Relaxed structures from a DFT study of Ge on Sb's site at the antiphase boundary on (110) in GaSb (F-43m)

They can include metastable forms, forms that only their symmetry keeps from distorting, and reference structures, such as a clean host or a free molecule. Many lattices were held, and may come from another functional. Learned potentials proposed many of the starting structures, and made any amorphous part.

A periodic cell with the fault and a point defect at one site (64 Ga, 1 Ge and 63 Sb atoms, charge -1), relaxed in r2SCAN:
128
Lattice="8.673 -6.1327 0 8.673 6.1327 0 0 0 34.7238" pbc="T T T"
Ga 6.503 -3.029 1.104
Ga 10.842 -3.031 1.119
Sb 4.338 -1.488 1.091
Sb 8.673 -1.493 1.092
Sb 13.01 -1.493 1.092
Ga 6.507 3.104 1.104
Ga 10.842 3.11 1.098
Sb 8.672 4.644 1.091
Ga 8.684 -6.09 3.27
Sb 6.504 -4.559 3.273
Sb 10.841 -4.544 3.296
Ga 4.326 0.043 3.27
Ga 8.674 0.032 3.276
Ga 13.009 0.032 3.275
Sb 6.506 1.574 3.273
Sb 10.842 1.571 3.259
Ga 6.499 -2.981 5.427
Sb 8.701 -1.502 5.436
Sb 12.982 -1.501 5.436
Ga 6.511 3.152 5.427
Ga 10.841 3.151 5.404
Sb 4.331 -1.451 5.456
Sb 8.678 4.682 5.456
Ga 10.841 -3.106 5.563
Ge 2.168 1.494 7.492
Sb 6.467 1.478 7.503
Sb 10.842 1.492 7.498
Sb 15.215 1.478 7.503
Ga 8.656 -0.053 7.678
Ga 13.027 -0.054 7.678
Ga 0.162 0.07 7.673
Ga 4.175 0.07 7.673
Ga 8.709 -1.512 9.627
Ga 12.975 -1.512 9.628
Ga 4.329 -1.444 9.587
Ga 8.681 4.689 9.587
Sb 10.842 -3.114 9.694
Sb 6.496 -3.009 9.806
Sb 6.515 3.124 9.807
Sb 10.842 3.115 9.822
Sb 4.333 -0.057 11.885
Sb 8.677 -0.07 11.885
Sb 13.007 -0.07 11.885
Ga 2.169 1.488 11.87
Ga 6.509 1.466 11.899
Ga 10.842 1.462 11.912
Ga 15.175 1.467 11.899
Sb 8.677 6.076 11.885
Sb 6.504 -3.111 14.066
Sb 10.842 -3.112 14.053
Ga 4.34 -1.567 14.062
Ga 8.675 -1.575 14.065
Ga 13.01 -1.575 14.065
Sb 6.508 3.022 14.066
Sb 10.842 3.028 14.068
Ga 8.672 4.565 14.062
Sb 4.337 -0.043 16.245
Sb 8.674 -0.045 16.244
Sb 13.011 -0.045 16.244
Ga 2.169 1.494 16.225
Ga 6.506 1.492 16.235
Ga 10.843 1.493 16.234
Ga 15.178 1.492 16.235
Sb 8.674 6.09 16.244
Sb 6.506 -3.111 18.413
Sb 10.842 -3.113 18.409
Ga 4.337 -1.574 18.413
Ga 8.675 -1.575 18.412
Ga 13.01 -1.575 18.413
Sb 6.506 3.022 18.413
Sb 10.842 3.021 18.414
Ga 8.674 4.559 18.412
Sb 4.337 -0.045 20.591
Sb 8.674 -0.045 20.591
Sb 13.01 -0.045 20.591
Ga 2.169 1.494 20.582
Ga 6.506 1.493 20.584
Ga 10.842 1.493 20.585
Ga 15.178 1.493 20.584
Sb 8.674 6.088 20.591
Ga 4.337 -1.602 22.746
Ga 8.674 -1.602 22.745
Ga 13.01 -1.602 22.746
Ga 8.674 4.531 22.745
Sb 6.505 -3.133 22.772
Sb 10.842 -3.134 22.771
Sb 6.506 2.999 22.772
Sb 10.842 2.999 22.772
Sb 8.674 -6.102 24.859
Sb 4.337 0.031 24.859
Sb 8.674 0.031 24.859
Sb 13.01 0.031 24.859
Ga 6.505 -4.544 25.042
Ga 10.842 -4.544 25.042
Ga 6.505 1.588 25.042
Ga 10.842 1.588 25.042
Ga 6.505 -3.127 27.02
Ga 10.842 -3.127 27.021
Ga 6.505 3.005 27.02
Ga 10.842 3.006 27.019
Sb 4.337 -1.569 27.202
Sb 8.673 -1.57 27.202
Sb 13.01 -1.57 27.202
Sb 8.673 4.563 27.201
Ga 8.674 -6.069 29.316
Sb 6.505 -4.537 29.289
Sb 10.842 -4.537 29.291
Ga 4.337 0.064 29.316
Ga 8.673 0.063 29.316
Ga 13.01 0.064 29.316
Sb 6.505 1.596 29.289
Sb 10.842 1.595 29.288
Ga 6.505 -3.029 31.477
Ga 10.842 -3.031 31.481
Sb 4.337 -1.492 31.469
Sb 8.674 -1.492 31.47
Sb 13.01 -1.492 31.47
Ga 6.506 3.103 31.477
Ga 10.842 3.103 31.476
Sb 8.674 4.641 31.469
Ga 8.674 -6.093 33.648
Sb 6.505 -4.557 33.647
Ga 4.336 0.04 33.648
Ga 8.673 0.038 33.65
Ga 13.011 0.038 33.649
Sb 6.505 1.576 33.647
Sb 10.842 1.575 33.646
Sb 10.842 -4.555 33.655

A periodic cell with the fault and a point defect at one site (64 Ga, 1 Ge and 63 Sb atoms, charge -1), relaxed in r2SCAN:
128
Lattice="8.673 -6.1327 0 8.673 6.1327 0 0 0 34.7238" pbc="T T T"
Ga 6.515 -3.015 1.105
Ga 10.833 -3.015 1.105
Sb 4.334 -1.486 1.101
Sb 8.674 -1.471 1.124
Sb 13.013 -1.486 1.101
Ga 6.507 3.105 1.109
Ga 10.84 3.105 1.109
Sb 8.673 4.644 1.088
Ga 8.674 -6.07 3.25
Sb 6.514 -4.528 3.282
Sb 10.834 -4.527 3.282
Ga 4.329 0.069 3.269
Ga 13.018 0.07 3.269
Sb 6.532 1.551 3.259
Sb 10.814 1.55 3.259
Ga 8.673 -0.057 3.407
Ga 6.664 -2.872 5.391
Ga 10.684 -2.873 5.391
Sb 4.37 -1.487 5.413
Ge 8.674 -1.463 5.415
Sb 12.977 -1.486 5.414
Ga 6.488 3.138 5.391
Ga 10.859 3.137 5.391
Sb 8.673 4.658 5.415
Sb 6.514 -4.605 7.454
Ga 8.674 -0.158 7.504
Sb 2.162 1.528 7.454
Sb 6.527 1.469 7.476
Sb 10.82 1.469 7.476
Ga 4.325 -0.033 7.647
Ga 13.023 -0.033 7.647
Ga 8.674 6.101 7.664
Ga 4.334 -1.479 9.61
Ga 8.674 -1.456 9.574
Ga 13.014 -1.479 9.61
Ga 8.674 4.651 9.619
Sb 6.51 -3.027 9.807
Sb 10.837 -3.027 9.808
Sb 6.508 3.092 9.803
Sb 10.839 3.092 9.803
Sb 4.335 -0.071 11.891
Sb 8.673 -0.07 11.873
Sb 13.012 -0.07 11.891
Ga 2.171 1.466 11.907
Ga 6.505 1.46 11.909
Ga 10.841 1.46 11.909
Ga 15.176 1.466 11.907
Sb 8.674 6.067 11.893
Sb 6.505 -3.114 14.072
Sb 10.841 -3.114 14.072
Ga 4.336 -1.577 14.07
Ga 8.673 -1.575 14.058
Ga 13.01 -1.577 14.07
Sb 6.505 3.017 14.072
Sb 10.841 3.017 14.072
Ga 8.673 4.556 14.069
Sb 4.336 -0.049 16.249
Sb 8.673 -0.05 16.242
Sb 13.011 -0.049 16.249
Ga 2.168 1.489 16.242
Ga 6.505 1.488 16.241
Ga 10.841 1.488 16.241
Ga 15.179 1.489 16.242
Sb 8.673 6.083 16.249
Sb 6.505 -3.114 18.418
Sb 10.842 -3.114 18.418
Ga 4.336 -1.577 18.42
Ga 8.673 -1.576 18.416
Ga 13.01 -1.577 18.42
Sb 6.505 3.018 18.418
Sb 10.841 3.018 18.418
Ga 8.673 4.555 18.42
Sb 4.337 -0.046 20.596
Sb 8.673 -0.046 20.593
Sb 13.01 -0.046 20.596
Ga 2.169 1.492 20.592
Ga 6.505 1.492 20.592
Ga 10.842 1.492 20.592
Ga 15.178 1.492 20.592
Sb 8.674 6.087 20.595
Sb 6.505 -3.133 22.777
Sb 10.842 -3.133 22.777
Ga 4.337 -1.602 22.753
Ga 8.674 -1.601 22.751
Ga 13.011 -1.602 22.753
Sb 6.506 2.999 22.777
Sb 10.842 2.999 22.777
Ga 8.674 4.531 22.752
Sb 8.674 -6.101 24.864
Sb 4.337 0.031 24.865
Sb 8.674 0.031 24.865
Sb 13.011 0.031 24.865
Ga 6.506 -4.543 25.049
Ga 10.842 -4.543 25.049
Ga 6.506 1.588 25.049
Ga 10.842 1.589 25.049
Ga 6.506 -3.126 27.027
Ga 10.842 -3.126 27.027
Ga 6.506 3.006 27.027
Ga 10.842 3.006 27.027
Sb 4.337 -1.569 27.207
Sb 8.674 -1.569 27.208
Sb 13.011 -1.569 27.207
Sb 8.674 4.563 27.206
Ga 8.674 -6.068 29.321
Sb 6.507 -4.536 29.294
Sb 10.842 -4.536 29.294
Ga 4.337 0.065 29.323
Ga 8.674 0.063 29.327
Ga 13.011 0.066 29.323
Sb 6.506 1.596 29.294
Sb 10.842 1.596 29.294
Ga 6.506 -3.026 31.482
Ga 10.842 -3.026 31.482
Sb 4.337 -1.49 31.475
Sb 8.674 -1.489 31.483
Sb 13.011 -1.49 31.475
Ga 6.506 3.104 31.483
Ga 10.842 3.104 31.483
Sb 8.674 4.643 31.474
Ga 8.674 -6.086 33.65
Sb 6.505 -4.551 33.652
Sb 10.843 -4.551 33.651
Ga 4.335 0.04 33.656
Ga 8.674 0.039 33.67
Ga 13.013 0.041 33.656
Sb 6.504 1.576 33.651
Sb 10.843 1.576 33.651

A periodic cell with the fault and a point defect at one site (64 Ga, 1 Ge and 63 Sb atoms, charge -1), relaxed in r2SCAN:
128
Lattice="8.673 -6.1327 0 8.673 6.1327 0 0 0 34.7238" pbc="T T T"
Ga 6.496 -2.992 1.103
Sb 4.328 -1.456 1.109
Sb 8.698 -1.51 1.088
Sb 12.98 -1.511 1.089
Ga 6.511 3.142 1.103
Ga 10.841 3.136 1.084
Sb 8.68 4.676 1.11
Ga 10.839 -3.118 1.242
Ga 8.829 -5.962 3.236
Sb 6.537 -4.569 3.238
Ge 10.84 -4.553 3.236
Ga 8.653 0.051 3.237
Ga 13.026 0.051 3.237
Ga 4.179 0.17 3.237
Sb 6.469 1.566 3.238
Sb 10.839 1.576 3.238
Ga 10.839 -3.096 5.216
Ga 6.495 -2.972 5.358
Sb 8.699 -1.497 5.392
Sb 12.979 -1.498 5.392
Sb 4.328 -1.442 5.371
Ga 6.511 3.161 5.358
Ga 10.84 3.155 5.379
Sb 8.679 4.691 5.37
Sb 2.167 1.508 7.44
Sb 6.505 1.495 7.462
Sb 10.84 1.492 7.476
Sb 15.175 1.495 7.462
Ga 4.325 -0.055 7.644
Ga 8.672 -0.066 7.641
Ga 13.007 -0.066 7.641
Ga 8.683 6.079 7.644
Ga 4.338 -1.478 9.618
Ga 8.672 -1.485 9.618
Ga 13.009 -1.485 9.619
Ga 8.67 4.655 9.617
Sb 6.502 -3.042 9.808
Sb 10.84 -3.042 9.796
Sb 6.506 3.091 9.808
Sb 10.841 3.098 9.812
Sb 4.336 -0.071 11.896
Sb 8.673 -0.073 11.894
Sb 13.009 -0.073 11.894
Ga 2.168 1.462 11.908
Ga 6.505 1.459 11.915
Ga 10.841 1.46 11.915
Ga 15.177 1.459 11.916
Sb 8.673 6.062 11.895
Sb 6.505 -3.116 14.077
Sb 10.842 -3.117 14.073
Ga 4.337 -1.578 14.077
Ga 8.674 -1.579 14.075
Ga 13.01 -1.579 14.076
Sb 6.506 3.017 14.077
Sb 10.842 3.016 14.077
Ga 8.674 4.555 14.076
Ga 2.17 1.488 16.246
Ga 6.507 1.487 16.248
Ga 10.843 1.487 16.249
Ga 15.179 1.487 16.248
Sb 8.675 -0.051 16.253
Sb 13.011 -0.051 16.254
Sb 4.338 -0.05 16.254
Sb 8.675 6.083 16.254
Sb 6.507 -3.116 18.424
Sb 10.844 -3.116 18.422
Ga 4.339 -1.578 18.427
Ga 8.675 -1.578 18.426
Ga 13.012 -1.579 18.427
Sb 6.508 3.017 18.423
Sb 10.844 3.017 18.423
Ga 8.676 4.555 18.426
Sb 4.34 -0.047 20.601
Sb 8.676 -0.047 20.6
Sb 13.012 -0.048 20.601
Ga 2.172 1.492 20.599
Ga 6.508 1.491 20.599
Ga 10.845 1.491 20.598
Ga 15.18 1.491 20.599
Sb 8.676 6.086 20.6
Sb 6.508 -3.134 22.783
Sb 10.845 -3.134 22.784
Ga 4.34 -1.602 22.76
Ga 8.676 -1.602 22.759
Ga 13.013 -1.603 22.76
Sb 6.509 2.999 22.783
Sb 10.845 2.999 22.782
Ga 8.677 4.531 22.759
Sb 8.676 -6.101 24.869
Sb 4.34 0.032 24.87
Sb 8.676 0.031 24.87
Sb 13.012 0.031 24.87
Ga 6.507 -4.544 25.056
Ga 10.844 -4.544 25.058
Ga 6.508 1.589 25.056
Ga 10.844 1.589 25.055
Ga 6.507 -3.125 27.033
Ga 10.844 -3.127 27.038
Ga 6.508 3.008 27.033
Ga 10.844 3.007 27.032
Sb 4.338 -1.568 27.212
Sb 8.675 -1.569 27.212
Sb 13.012 -1.569 27.213
Sb 8.676 4.565 27.212
Ga 8.675 -6.064 29.328
Sb 6.505 -4.535 29.299
Sb 10.843 -4.533 29.307
Ga 4.338 0.069 29.328
Ga 8.674 0.066 29.329
Ga 13.011 0.066 29.329
Sb 6.507 1.599 29.299
Sb 10.843 1.598 29.298
Ga 6.502 -3.026 31.49
Ga 10.841 -3.028 31.504
Sb 4.338 -1.484 31.479
Sb 8.672 -1.49 31.479
Sb 13.01 -1.49 31.48
Ga 6.508 3.107 31.49
Ga 10.842 3.113 31.484
Sb 8.673 4.649 31.48
Sb 10.84 1.581 33.647
Ga 8.682 -6.079 33.657
Sb 6.5 -4.55 33.659
Sb 10.841 -4.535 33.684
Ga 8.674 0.041 33.662
Ga 13.007 0.041 33.662
Ga 4.327 0.054 33.657
Sb 6.508 1.584 33.66

A periodic cell with the fault and a point defect at one site (64 Ga, 1 Ge and 63 Sb atoms, charge -1), relaxed in r2SCAN:
128
Lattice="8.673 -6.1327 0 8.673 6.1327 0 0 0 34.7238" pbc="T T T"
Ga 6.663 -2.891 1.07
Ga 10.684 -2.891 1.07
Sb 4.372 -1.497 1.067
Ge 8.673 -1.48 1.068
Sb 12.975 -1.497 1.067
Ga 6.486 3.122 1.07
Ga 10.861 3.122 1.07
Sb 8.673 4.647 1.067
Ga 8.673 -0.053 3.065
Ga 8.673 -6.065 3.223
Sb 6.513 -4.524 3.196
Sb 10.834 -4.524 3.196
Ga 4.329 0.074 3.203
Ga 13.018 0.074 3.203
Sb 6.533 1.555 3.217
Sb 10.814 1.555 3.217
Ga 6.516 -2.988 5.356
Ga 10.831 -2.988 5.356
Sb 4.334 -1.466 5.38
Sb 13.012 -1.466 5.38
Sb 8.673 -1.448 5.357
Ga 6.506 3.131 5.352
Ga 10.84 3.131 5.352
Sb 8.673 4.664 5.393
Sb 2.17 1.501 7.471
Sb 6.504 1.496 7.471
Sb 10.843 1.496 7.471
Sb 15.177 1.501 7.471
Ga 4.334 -0.061 7.646
Ga 8.674 -0.062 7.632
Ga 13.013 -0.061 7.646
Ga 8.674 6.08 7.651
Ga 4.337 -1.479 9.624
Ga 8.674 -1.478 9.614
Ga 13.01 -1.479 9.624
Ga 8.674 4.654 9.624
Sb 6.506 -3.035 9.814
Sb 10.841 -3.035 9.814
Sb 6.505 3.096 9.813
Sb 10.842 3.096 9.813
Sb 4.337 -0.069 11.9
Sb 8.674 -0.07 11.894
Sb 13.01 -0.069 11.9
Ga 2.169 1.463 11.921
Ga 6.506 1.462 11.92
Ga 10.842 1.462 11.92
Ga 15.179 1.463 11.921
Sb 8.674 6.063 11.9
Sb 6.506 -3.115 14.082
Sb 10.842 -3.115 14.082
Ga 4.337 -1.577 14.081
Ga 8.674 -1.577 14.078
Ga 13.01 -1.577 14.081
Sb 6.505 3.017 14.082
Sb 10.842 3.017 14.081
Ga 8.674 4.555 14.081
Sb 4.337 -0.051 16.259
Sb 8.674 -0.051 16.257
Sb 13.01 -0.051 16.259
Ga 2.169 1.487 16.253
Ga 6.505 1.486 16.253
Ga 10.842 1.486 16.253
Ga 15.178 1.487 16.253
Sb 8.674 6.082 16.259
Sb 6.505 -3.117 18.428
Sb 10.842 -3.117 18.428
Ga 4.337 -1.58 18.432
Ga 8.674 -1.58 18.431
Ga 13.01 -1.58 18.432
Sb 6.505 3.015 18.428
Sb 10.842 3.015 18.428
Ga 8.674 4.553 18.431
Sb 4.337 -0.05 20.606
Sb 8.674 -0.05 20.606
Sb 13.01 -0.05 20.606
Ga 2.169 1.488 20.604
Ga 6.505 1.488 20.604
Ga 10.842 1.488 20.604
Ga 15.178 1.488 20.604
Sb 8.674 6.083 20.605
Sb 6.505 -3.137 22.787
Sb 10.842 -3.137 22.787
Ga 4.337 -1.605 22.766
Ga 8.673 -1.605 22.767
Ga 13.01 -1.605 22.766
Sb 6.505 2.995 22.787
Sb 10.842 2.995 22.787
Ga 8.674 4.527 22.764
Sb 8.674 -6.104 24.873
Sb 4.337 0.03 24.874
Sb 8.674 0.027 24.878
Sb 13.01 0.029 24.874
Ga 6.506 -4.546 25.062
Ga 10.841 -4.546 25.062
Ga 6.506 1.586 25.062
Ga 10.841 1.586 25.062
Ga 6.507 -3.126 27.038
Ga 10.84 -3.126 27.038
Ga 6.505 3.005 27.039
Ga 10.842 3.005 27.039
Sb 4.337 -1.57 27.217
Sb 8.673 -1.568 27.225
Sb 13.01 -1.57 27.217
Sb 8.674 4.563 27.216
Ga 8.674 -6.061 29.33
Sb 6.504 -4.532 29.303
Sb 10.843 -4.532 29.303
Ga 4.335 0.065 29.335
Ga 8.674 0.065 29.35
Ga 13.013 0.065 29.335
Sb 6.505 1.596 29.304
Sb 10.843 1.596 29.304
Ga 6.515 -3.016 31.49
Ga 10.832 -3.016 31.49
Sb 4.335 -1.485 31.489
Sb 8.674 -1.47 31.512
Sb 13.012 -1.485 31.489
Ga 6.506 3.105 31.495
Ga 10.841 3.105 31.495
Sb 8.674 4.644 31.475
Ga 8.673 -6.062 33.635
Sb 6.533 1.557 33.648
Sb 10.814 1.557 33.648
Sb 6.512 -4.522 33.669
Sb 10.835 -4.522 33.669
Ga 4.33 0.076 33.656
Ga 13.017 0.076 33.656
Ga 8.673 -0.052 33.795
